Relaxed structures from a DFT study of Si on In's site next to interstitial H in InGaAs2 (P-4m2)

They can include metastable forms and reference structures, such as a clean host or a free molecule. Learned potentials proposed many of the starting structures, and made any amorphous part.

A periodic cell (As128Ga64HIn63Si, charge +2), relaxed in HSE06:
257
Lattice="-16.6389 0 11.8528 16.6389 0 11.8528 0 16.6389 -11.8528" pbc="T T T"
As 0.013 14.709 -10.405
As -2.103 16.624 -7.481
As 2.089 16.621 -7.512
In -0.001 8.33 -5.935
In 0.006 12.492 -5.941
In -4.219 16.622 -5.877
In 4.186 16.631 -5.911
As -4.15 10.415 -4.353
As -0.002 6.249 -4.335
As 0 10.412 -4.346
As 4.151 10.412 -4.347
As -4.166 14.539 -4.317
As -8.329 14.555 -4.327
As 0.002 14.563 -4.338
As 4.168 14.552 -4.328
As 8.339 14.562 -4.32
Ga -2.079 10.414 -2.977
Ga 2.077 10.41 -2.972
Ga 6.232 10.407 -2.971
Ga -6.254 14.555 -2.954
Ga -2.076 14.565 -2.96
Ga 2.086 14.563 -2.963
Ga 6.254 14.558 -2.959
Ga 10.42 14.56 -2.951
As -2.082 8.332 -1.6
As 2.076 8.328 -1.598
As -6.239 12.478 -1.594
As -2.078 12.483 -1.598
As 2.078 12.483 -1.599
As 6.238 12.48 -1.595
As -10.424 16.632 -1.598
As -6.253 16.637 -1.591
As 2.089 16.635 -1.59
In 0 4.221 -0.105
In -4.188 4.213 -0.003
In -4.168 8.346 -0.014
In -0.005 8.303 -0.004
In 4.159 8.328 -0.005
In 8.313 8.322 0.005
In -8.314 12.476 0.002
In -4.157 12.488 -0.003
In 0.001 12.47 -0.003
In 4.157 12.481 -0.003
In 8.313 12.476 0.002
In -12.478 16.617 0.021
In -8.334 16.634 0.005
In 4.175 16.636 0
In 8.347 16.636 0
In 12.528 16.616 0.03
As 0.364 1.896 1.215
As -4.294 2.099 1.57
As 4.262 2.081 1.57
As -8.336 6.244 1.596
As -0.011 6.199 1.602
As 4.166 6.246 1.594
As 8.326 6.24 1.601
As -4.191 6.268 1.595
As -12.472 10.39 1.594
As -8.313 10.401 1.598
As -4.161 10.41 1.595
As -0.002 10.384 1.592
As 4.158 10.402 1.593
As 8.313 10.402 1.599
As 12.477 10.395 1.595
As -12.447 14.54 1.59
As 12.444 14.541 1.589
As -8.306 14.556 1.598
As -4.156 14.561 1.596
As 0 14.553 1.59
As 4.157 14.558 1.594
As 8.307 14.559 1.594
H -0.872 1.7 2.097
Ga -2.116 6.266 2.936
Ga -14.527 14.593 2.917
Ga 14.528 14.609 2.892
Ga 2.253 2.012 2.965
Ga 2.089 6.227 2.952
Ga 6.25 6.24 2.966
Ga 10.407 6.234 2.973
Ga -6.27 6.252 2.972
Ga -14.553 10.407 2.951
Ga -10.391 10.398 2.963
Ga -6.235 10.411 2.97
Ga -2.082 10.402 2.957
Ga 2.08 10.391 2.956
Ga 6.234 10.403 2.967
Ga 10.393 10.396 2.96
Ga -10.369 14.553 2.977
Ga -6.227 14.561 2.972
Ga -2.076 14.559 2.959
Ga 2.077 14.554 2.958
Ga 6.227 14.559 2.968
Ga 10.364 14.557 2.978
Ga -2.599 2.106 3.288
As 2.059 4.116 4.284
As -6.266 4.169 4.342
As 6.248 4.158 4.334
As -10.399 8.32 4.33
As -6.247 8.329 4.334
As -2.082 8.32 4.328
As 2.078 8.304 4.321
As 6.24 8.32 4.329
As 10.398 8.32 4.33
As -14.575 12.511 4.287
As -10.391 12.476 4.336
As -6.226 12.489 4.349
As -2.081 12.48 4.329
As 2.081 12.472 4.326
As 6.233 12.483 4.338
As 10.396 12.477 4.331
As 14.589 12.532 4.281
As -10.383 16.636 4.337
As 2.077 16.636 4.325
As -2.098 4.209 4.373
In 8.336 -0.002 5.937
In 0.022 4.13 5.943
In 4.153 4.141 5.906
In 12.499 4.148 5.947
In -8.347 4.165 5.942
In 8.329 4.159 5.933
In -12.48 8.33 5.916
In -8.326 8.326 5.93
In -4.167 8.328 5.92
In 0.003 8.311 5.916
In 4.16 8.311 5.917
In 8.319 8.32 5.922
In 12.481 8.328 5.916
In -12.489 12.494 5.903
In -8.311 12.483 5.935
In -4.142 12.496 5.948
In 0 12.46 5.912
In 4.15 12.478 5.933
In 8.315 12.477 5.928
In 12.497 12.496 5.893
In 0.001 16.633 5.913
In 4.145 16.633 5.929
In 8.293 16.637 5.942
In 0.014 0.022 5.953
In -4.215 4.182 5.973
As -8.335 2.08 7.53
As -4.173 2.083 7.535
As 0.001 2.079 7.549
As 4.167 2.078 7.522
As 8.338 2.079 7.529
As -12.473 6.249 7.511
As -8.323 6.248 7.526
As 0.001 6.231 7.508
As 4.151 6.225 7.502
As 8.317 6.242 7.518
As 12.474 6.247 7.514
As -4.167 6.265 7.538
As -8.323 10.403 7.524
As -4.163 10.402 7.522
As 0.001 10.388 7.514
As 4.162 10.39 7.514
As 8.32 10.398 7.516
As 0.006 14.55 7.508
As 4.145 14.564 7.538
As -12.506 2.057 7.552
As 12.519 2.058 7.56
As -4.12 14.583 7.562
Ga -10.411 2.081 8.899
Ga -6.259 2.081 8.904
Ga -2.092 2.079 8.907
Ga 2.097 2.076 8.905
Ga 6.254 2.079 8.892
Ga 10.419 2.084 8.897
Ga -6.252 6.246 8.901
Ga -2.075 6.231 8.888
Ga 2.081 6.228 8.881
Ga 6.233 6.233 8.878
Ga -14.549 6.27 8.864
Ga -10.4 6.251 8.89
Ga 10.394 6.253 8.884
Ga 14.55 6.269 8.871
Ga -6.245 10.396 8.89
Ga -2.08 10.375 8.876
Ga 2.084 10.369 8.875
Ga 6.242 10.389 8.884
Ga 10.404 10.411 8.873
Ga -2.027 14.53 8.916
Ga 2.06 14.504 8.885
Ga 6.233 14.547 8.893
As -14.526 4.183 10.236
As 14.526 4.175 10.248
As 10.395 8.332 10.247
As -2.083 -0.001 10.263
As 6.261 0 10.259
As 10.456 0.007 10.271
As -10.388 4.166 10.253
As -6.239 4.164 10.261
As -2.081 4.161 10.262
As 2.079 4.159 10.258
As 6.232 4.16 10.253
As 10.386 4.169 10.253
As -10.403 8.328 10.256
As -6.245 8.324 10.265
As -2.078 8.311 10.256
As 2.081 8.305 10.253
As 6.237 8.312 10.25
As 2.095 12.447 10.254
As -6.246 12.478 10.257
As -2.086 12.455 10.257
As 6.248 12.469 10.255
As 1.989 16.596 10.323
As -1.905 16.633 10.382
Si 0.079 16.547 11.745
In -12.454 4.182 11.848
In 0.002 8.339 11.848
In 4.162 8.312 11.848
In 8.316 8.325 11.849
In -4.171 12.456 11.844
In 0.005 12.492 11.813
In 4.176 12.457 11.848
In -4.168 0 11.855
In 0.004 0 11.854
In -8.313 4.164 11.859
In -4.16 4.162 11.857
In 0.001 4.17 11.855
In 4.157 4.16 11.854
In 8.305 4.171 11.851
In -4.161 8.313 11.851
As -8.28 2.078 13.446
As -4.148 2.081 13.447
As -0.002 2.084 13.443
As 4.142 2.079 13.444
As 8.262 2.083 13.439
As 4.155 6.238 13.448
As -0.001 6.257 13.445
As 0.005 10.439 13.439
As -4.159 6.24 13.451
Ga -10.328 2.078 14.831
Ga -6.212 2.079 14.826
Ga -2.073 2.085 14.813
Ga 2.069 2.082 14.813
Ga 6.2 2.08 14.827
Ga 10.285 2.087 14.843
Ga 2.078 6.247 14.813
Ga 6.225 6.237 14.825
Ga -2.079 6.252 14.813
Ga -2.078 10.419 14.801
As -6.226 0 16.195
As -2.078 0.002 16.18
As 6.224 -0.001 16.191
As 10.373 0.001 16.194
As -6.224 4.152 16.201
As -2.081 4.166 16.181
As 2.077 4.162 16.181
As 6.217 4.154 16.199
As -2.078 8.34 16.175
As 2.077 8.331 16.177
In -4.145 -0.001 17.785
In 4.136 4.15 17.799
In -0.002 4.178 17.768
As 0.004 2.081 19.36
Ga -2.024 2.089 20.765
Ga 2.042 2.094 20.754

A periodic cell (As128Ga64HIn63Si), relaxed in HSE06:
257
Lattice="-16.6389 0 11.8528 16.6389 0 11.8528 0 16.6389 -11.8528" pbc="T T T"
As 0.003 14.559 -10.257
Ga -2.079 14.559 -8.888
Ga 2.084 14.563 -8.887
As -2.087 16.634 -7.511
In 4.183 16.622 -5.955
In -0.001 8.321 -5.923
In -4.165 12.478 -5.92
In -0.003 12.48 -5.925
In 4.158 12.485 -5.925
In -4.17 16.628 -5.91
As 0.001 6.239 -4.332
As -4.166 10.4 -4.325
As -0.004 10.402 -4.328
As 4.16 10.401 -4.334
As -4.187 14.545 -4.302
As -8.32 14.564 -4.335
As -0.01 14.558 -4.326
As 4.157 14.562 -4.331
As 8.319 14.56 -4.337
Ga -2.087 10.398 -2.962
Ga 2.079 10.4 -2.964
Ga 6.238 10.402 -2.962
Ga -2.091 14.561 -2.956
Ga 2.075 14.56 -2.963
Ga 6.241 14.559 -2.966
Ga 10.397 14.559 -2.966
Ga -6.245 10.411 -2.946
Ga -10.365 14.608 -2.932
Ga -6.275 14.608 -2.933
As -2.078 8.318 -1.595
As 2.081 8.321 -1.595
As -2.12 12.478 -1.589
As 2.066 12.48 -1.594
As 6.235 12.481 -1.593
As -6.299 12.5 -1.539
H -8.32 10.62 -1.256
Si -8.32 11.892 -0.416
In -0.001 0.001 0.002
In -0.002 4.157 -0.004
In 4.159 4.158 0.002
In -8.32 8.325 0.012
In -4.161 8.313 -0.006
In 0.001 8.319 0.001
In 4.16 8.319 0.001
In -12.463 12.499 0.047
In -4.178 12.499 0.047
In -0.022 12.48 -0.002
In 4.151 12.48 -0.001
In 8.319 12.474 0
In -8.32 16.506 0.067
As -8.32 14.233 1.375
As -8.32 10.481 1.544
As -4.16 2.079 1.596
As -0.003 2.08 1.598
As 4.162 2.079 1.596
As -8.32 6.235 1.596
As -4.159 6.239 1.595
As 0 6.238 1.594
As 4.16 6.24 1.597
As 8.319 6.216 1.591
As -12.489 10.393 1.594
As -4.151 10.393 1.594
As 0.002 10.401 1.595
As 4.16 10.4 1.595
As 8.319 10.391 1.594
As 12.478 10.4 1.595
As -12.463 14.577 1.616
As -4.177 14.577 1.616
As -0.005 14.559 1.596
As 4.158 14.559 1.596
As 8.319 14.556 1.594
As 12.48 14.559 1.596
Ga -10.297 14.531 2.872
Ga -6.343 14.531 2.872
Ga -6.239 2.084 2.963
Ga -2.083 2.077 2.969
Ga 2.081 2.08 2.961
Ga -10.399 6.245 2.96
Ga -6.241 6.245 2.959
Ga -2.079 6.239 2.963
Ga 2.08 6.24 2.964
Ga 6.242 6.233 2.964
Ga 10.396 6.233 2.964
Ga -14.567 10.401 2.967
Ga -2.073 10.401 2.967
Ga 2.082 10.401 2.966
Ga 6.24 10.397 2.964
Ga 10.397 10.398 2.964
Ga 14.555 10.401 2.966
Ga -10.415 10.457 2.958
Ga -6.225 10.457 2.958
Ga -2.085 14.564 2.966
Ga 2.078 14.559 2.965
Ga 6.239 14.56 2.963
Ga 10.398 14.56 2.963
As 2.079 0.002 4.334
As -6.239 4.166 4.332
As -2.081 4.159 4.333
As 2.08 4.16 4.331
As 6.242 4.151 4.328
As -10.382 8.348 4.3
As -6.259 8.348 4.3
As -2.081 8.32 4.332
As 2.08 8.321 4.334
As 6.241 8.317 4.332
As 10.396 8.317 4.332
As -14.561 12.481 4.333
As -10.403 12.507 4.334
As -6.237 12.507 4.334
As -2.079 12.482 4.333
As 2.083 12.481 4.336
As 6.24 12.48 4.332
As 10.398 12.48 4.332
As 14.554 12.482 4.336
As -10.377 16.603 4.291
As -6.263 16.603 4.291
As 2.086 16.634 4.342
In -8.32 0.01 5.925
In -0.001 -0.001 5.93
In -12.479 4.158 5.929
In -8.32 4.164 5.924
In -4.161 4.158 5.929
In 0 4.159 5.926
In 4.163 4.154 5.923
In 8.319 4.159 5.926
In -12.465 8.332 5.909
In -8.32 8.33 5.922
In -4.175 8.332 5.908
In 0 8.321 5.929
In 4.162 8.319 5.929
In 8.319 8.322 5.932
In 12.475 8.319 5.929
In -8.32 12.475 5.923
In -4.159 12.486 5.928
In 0.001 12.48 5.928
In 4.164 12.478 5.932
In 8.319 12.474 5.927
In -4.184 16.622 5.898
In 4.168 16.628 5.943
As -12.477 2.078 7.526
As -8.32 2.087 7.521
As -4.163 2.078 7.526
As 0 2.08 7.522
As 4.167 2.064 7.505
As 8.319 2.075 7.516
As 12.471 2.065 7.505
As -12.473 6.249 7.51
As -8.32 6.247 7.515
As -4.167 6.249 7.51
As -0.002 6.24 7.521
As 4.159 6.235 7.519
As 8.319 6.239 7.523
As 12.479 6.236 7.519
As -8.32 10.402 7.525
As -4.162 10.402 7.519
As 0.003 10.402 7.525
As 4.165 10.4 7.527
As 8.319 10.404 7.529
As -4.158 14.562 7.522
As 0.009 14.557 7.526
As 4.186 14.545 7.551
Ga -14.56 2.082 8.89
Ga -10.396 2.089 8.896
Ga -6.244 2.089 8.895
Ga -2.08 2.082 8.89
Ga 2.087 2.074 8.88
Ga 6.24 2.077 8.883
Ga 10.398 2.077 8.883
Ga -14.555 6.244 8.884
Ga -10.398 6.246 8.887
Ga -6.242 6.246 8.887
Ga -2.086 6.244 8.884
Ga 2.079 6.238 8.888
Ga 6.237 6.239 8.891
Ga 10.401 6.24 8.891
Ga 14.558 6.238 8.888
Ga -6.239 10.402 8.891
Ga -2.08 10.4 8.889
Ga 2.086 10.398 8.89
Ga 6.244 10.411 8.907
Ga -2.076 14.56 8.89
Ga 2.09 14.561 8.897
As -10.379 0.027 10.285
As -6.261 0.027 10.285
As -2.081 0.003 10.26
As 2.079 0 10.258
As 6.24 -0.001 10.257
As 10.398 -0.001 10.257
As -14.557 4.164 10.256
As -10.399 4.168 10.258
As -6.241 4.168 10.258
As -2.083 4.164 10.256
As 2.082 4.155 10.253
As 6.238 4.156 10.255
As 10.4 4.157 10.255
As 14.555 4.155 10.253
As -10.399 8.321 10.259
As -6.241 8.321 10.259
As -2.082 8.321 10.257
As 2.077 8.318 10.258
As 6.241 8.317 10.261
As 10.396 8.317 10.261
As -6.237 12.481 10.26
As -2.067 12.48 10.259
As 2.119 12.478 10.264
As 6.297 12.499 10.313
In 0.001 4.157 11.849
In 8.319 4.157 11.848
In 4.16 8.313 11.847
In -12.479 -0.001 11.852
In -4.161 -0.001 11.852
In 0 0.001 11.855
In 4.16 -0.001 11.852
In 8.319 -0.001 11.853
In 12.477 -0.001 11.852
In -8.32 4.122 11.854
In -4.161 4.159 11.855
In 4.159 4.158 11.852
In 12.478 4.158 11.852
In -8.32 8.304 11.856
In -4.161 8.319 11.854
In -0.003 8.319 11.854
In -4.153 12.48 11.852
In 0.021 12.48 11.851
As -8.32 2.026 13.436
As -4.163 2.079 13.449
As 4.159 2.079 13.448
As 8.319 2.08 13.449
As -4.161 6.24 13.449
As -0.001 6.238 13.447
As 4.158 6.239 13.448
As -0.003 10.401 13.448
As 0.002 2.08 13.451
Ga -10.389 2.065 14.814
Ga -6.251 2.065 14.814
Ga -2.082 2.08 14.814
Ga 2.082 2.077 14.822
Ga 6.238 2.084 14.816
Ga -2.082 6.24 14.817
Ga 2.078 6.239 14.816
As -2.08 0.002 16.186
As 6.238 0.001 16.185
As 10.4 0.001 16.185
As -6.243 4.151 16.18
As -2.081 4.16 16.184
As 2.08 4.159 16.186
As 6.237 4.166 16.184
As -2.081 8.321 16.187
As 2.079 8.32 16.185
In -8.32 -0.001 17.765
In 0 -0.001 17.783
In -4.164 4.154 17.776
In -0.002 4.159 17.779
As -0.001 2.08 19.375
Ga -2.088 2.074 20.733
As -2.08 0 22.111
As 2.08 0.003 22.113

A periodic cell (As128Ga64HIn63Si, charge +2), relaxed in DD-r2SCAN (8% exact exchange):
257
Lattice="-16.5781 0 11.8196 16.5781 0 11.8196 0 16.5781 -11.8196" pbc="T T T"
As 0.011 14.654 -10.372
As -2.095 16.562 -7.465
As 2.08 16.559 -7.496
In 0.005 12.445 -5.924
In -4.203 16.56 -5.861
In 4.17 16.57 -5.894
As -0.001 6.224 -4.319
As -4.135 10.375 -4.337
As 0 10.372 -4.329
As 4.135 10.372 -4.331
As -8.299 14.5 -4.311
As -4.15 14.484 -4.301
As 0.002 14.508 -4.321
As 4.152 14.498 -4.312
As 8.308 14.507 -4.304
Ga -2.071 10.374 -2.967
Ga 2.07 10.372 -2.964
Ga 6.209 10.368 -2.962
Ga -2.068 14.51 -2.951
Ga 2.078 14.509 -2.954
Ga 6.23 14.503 -2.951
Ga -6.231 14.5 -2.945
As -2.074 8.3 -1.598
As 2.069 8.296 -1.596
As -6.216 12.43 -1.593
As -2.07 12.436 -1.597
As 2.07 12.436 -1.598
As 6.214 12.433 -1.594
As -10.385 16.57 -1.598
As -6.23 16.574 -1.59
As -2.075 16.575 -1.588
As 2.081 16.573 -1.589
As 6.238 16.576 -1.593
In -0.001 4.207 -0.103
In -4.172 4.195 -0.003
In -4.153 8.314 -0.013
In -0.004 8.271 -0.003
In 4.144 8.297 -0.004
In 8.283 8.289 0.005
In -8.284 12.429 0.003
In -4.142 12.44 -0.002
In 0.001 12.423 -0.002
In 4.142 12.434 -0.002
In 8.282 12.428 0.002
In -12.431 16.556 0.021
In -8.304 16.572 0.006
In 0.004 16.576 0.002
In 4.16 16.574 0.001
In 8.316 16.573 0
In 12.48 16.553 0.029
As 0.361 1.891 1.216
As -4.275 2.089 1.569
As 4.247 2.073 1.569
As -8.305 6.219 1.596
As -4.174 6.243 1.594
As -0.01 6.176 1.602
As 4.151 6.222 1.594
As 8.296 6.215 1.6
As -0.001 10.345 1.592
As -12.427 10.351 1.594
As -8.283 10.361 1.598
As -4.146 10.37 1.595
As 4.143 10.363 1.593
As 8.283 10.361 1.598
As 12.431 10.354 1.595
As -12.402 14.486 1.589
As -8.276 14.501 1.598
As -4.141 14.507 1.596
As 0 14.498 1.59
As 4.141 14.503 1.594
As 8.276 14.504 1.594
As 12.397 14.486 1.588
H -0.874 1.702 2.1
Ga -2.107 6.24 2.929
Ga 2.082 6.204 2.945
Ga -2.075 10.362 2.949
Ga 2.073 10.351 2.948
Ga -14.476 14.539 2.908
Ga 14.474 14.553 2.884
Ga 2.244 2.005 2.955
Ga -6.247 6.227 2.964
Ga 6.227 6.216 2.959
Ga 10.369 6.21 2.965
Ga -10.353 10.358 2.955
Ga -6.212 10.371 2.962
Ga 6.211 10.363 2.959
Ga 10.355 10.356 2.953
Ga -10.333 14.499 2.969
Ga -6.205 14.506 2.964
Ga -2.068 14.504 2.951
Ga 2.069 14.499 2.95
Ga 6.203 14.504 2.96
Ga 10.325 14.5 2.969
Ga -2.575 2.092 3.267
As 2.052 4.099 4.268
As 6.226 4.142 4.319
As -6.243 4.151 4.326
As -10.361 8.288 4.314
As -6.224 8.296 4.318
As -2.074 8.288 4.313
As 2.071 8.272 4.306
As 6.217 8.288 4.314
As 10.36 8.287 4.315
As -10.354 12.429 4.32
As -6.204 12.442 4.333
As -2.074 12.433 4.314
As 2.073 12.425 4.311
As 6.21 12.436 4.323
As 10.358 12.429 4.316
As -14.523 12.465 4.271
As 14.536 12.485 4.265
As -10.346 16.574 4.322
As 2.069 16.574 4.31
As 6.201 16.575 4.323
As 10.335 16.576 4.324
As -2.087 4.186 4.351
In 0.014 0.02 5.936
In -8.316 4.148 5.925
In 0.023 4.114 5.926
In 4.137 4.124 5.89
In 8.299 4.142 5.918
In 12.453 4.13 5.932
In -12.434 8.298 5.899
In -8.295 8.293 5.913
In -4.151 8.296 5.903
In 0.003 8.279 5.9
In 4.145 8.28 5.902
In 8.289 8.288 5.907
In 12.435 8.296 5.9
In 16.577 8.298 5.901
In -12.444 12.447 5.887
In -8.281 12.436 5.918
In -4.127 12.449 5.932
In 0 12.413 5.896
In 4.135 12.432 5.917
In 8.284 12.429 5.912
In 12.451 12.448 5.877
In -8.274 16.575 5.92
In -4.13 16.575 5.916
In 0 16.57 5.897
In 4.129 16.571 5.913
In 8.263 16.574 5.925
In -4.196 4.163 5.952
As -12.46 2.048 7.535
As 12.474 2.048 7.543
As -8.304 2.071 7.512
As -4.156 2.073 7.517
As 0.001 2.07 7.532
As 4.151 2.069 7.505
As 8.307 2.069 7.512
As -12.427 6.225 7.494
As -8.292 6.223 7.508
As -4.15 6.239 7.518
As 0.001 6.206 7.49
As 4.136 6.201 7.485
As 8.287 6.217 7.502
As 12.428 6.222 7.498
As 0.001 10.349 7.498
As -8.293 10.362 7.506
As -4.148 10.362 7.504
As 4.147 10.351 7.498
As 8.29 10.358 7.5
As -4.105 14.528 7.545
As 0.005 14.495 7.492
As 4.128 14.51 7.523
Ga -14.495 6.247 8.84
Ga 14.497 6.245 8.847
Ga 10.366 10.371 8.849
Ga -10.372 2.072 8.874
Ga -6.235 2.071 8.879
Ga -2.084 2.07 8.883
Ga 2.089 2.067 8.88
Ga 6.23 2.07 8.867
Ga 10.38 2.074 8.872
Ga -10.361 6.227 8.865
Ga -6.227 6.221 8.875
Ga -2.067 6.206 8.863
Ga 2.074 6.204 8.857
Ga 6.211 6.208 8.854
Ga 10.356 6.228 8.86
Ga -2.073 10.335 8.851
Ga 2.076 10.33 8.851
Ga 6.219 10.35 8.86
Ga -6.222 10.356 8.864
Ga 2.051 14.45 8.862
Ga -6.198 14.504 8.876
Ga -2.021 14.474 8.892
Ga 6.211 14.492 8.869
As 10.417 0.005 10.238
As -10.349 4.15 10.221
As -6.215 4.146 10.229
As -2.073 4.143 10.229
As 2.071 4.142 10.227
As 6.209 4.143 10.221
As -14.474 4.168 10.205
As 10.348 4.151 10.222
As 14.473 4.158 10.215
As -10.364 8.296 10.223
As -6.222 8.291 10.232
As -2.071 8.278 10.224
As 2.073 8.273 10.221
As 6.215 8.28 10.219
As 10.357 8.299 10.216
As -6.224 12.43 10.225
As -2.079 12.407 10.225
As 2.086 12.4 10.222
As 6.225 12.422 10.223
As 1.982 16.535 10.293
As -1.9 16.57 10.35
Si 0.076 16.485 11.713
In -4.153 -0.001 11.823
In -8.282 4.147 11.825
In -4.145 4.145 11.824
In 4.142 4.143 11.821
In -12.408 4.166 11.815
In 0.001 4.153 11.823
In 8.275 4.154 11.818
In -4.146 8.28 11.818
In 0.002 8.307 11.815
In 4.147 8.28 11.815
In 8.286 8.292 11.816
In -4.157 12.407 11.81
In 0.004 12.444 11.781
In 4.161 12.41 11.815
As -8.25 2.069 13.412
As -4.133 2.071 13.414
As -0.002 2.075 13.41
As 4.127 2.07 13.411
As 8.232 2.074 13.405
As -4.144 6.215 13.417
As -0.001 6.233 13.412
As 4.14 6.214 13.415
As 0.004 10.398 13.405
Ga -10.29 2.07 14.789
Ga -6.189 2.07 14.785
Ga -2.066 2.076 14.772
Ga 2.062 2.073 14.772
Ga 6.178 2.071 14.786
Ga 10.249 2.076 14.801
Ga -2.072 6.228 14.772
Ga 2.07 6.223 14.772
Ga 6.202 6.212 14.783
Ga -2.071 10.378 14.76
Ga 2.077 10.368 14.763
As -6.204 -0.001 16.146
As -2.071 0 16.132
As -2.073 4.149 16.133
As 2.07 4.146 16.133
As 6.195 4.137 16.15
As -2.07 8.307 16.127
As 2.069 8.299 16.128
As -6.201 4.135 16.153
In 4.122 4.133 17.75
In -0.002 4.161 17.719
As 0.004 2.072 19.31
Ga -2.018 2.079 20.707
Ga 2.035 2.086 20.697
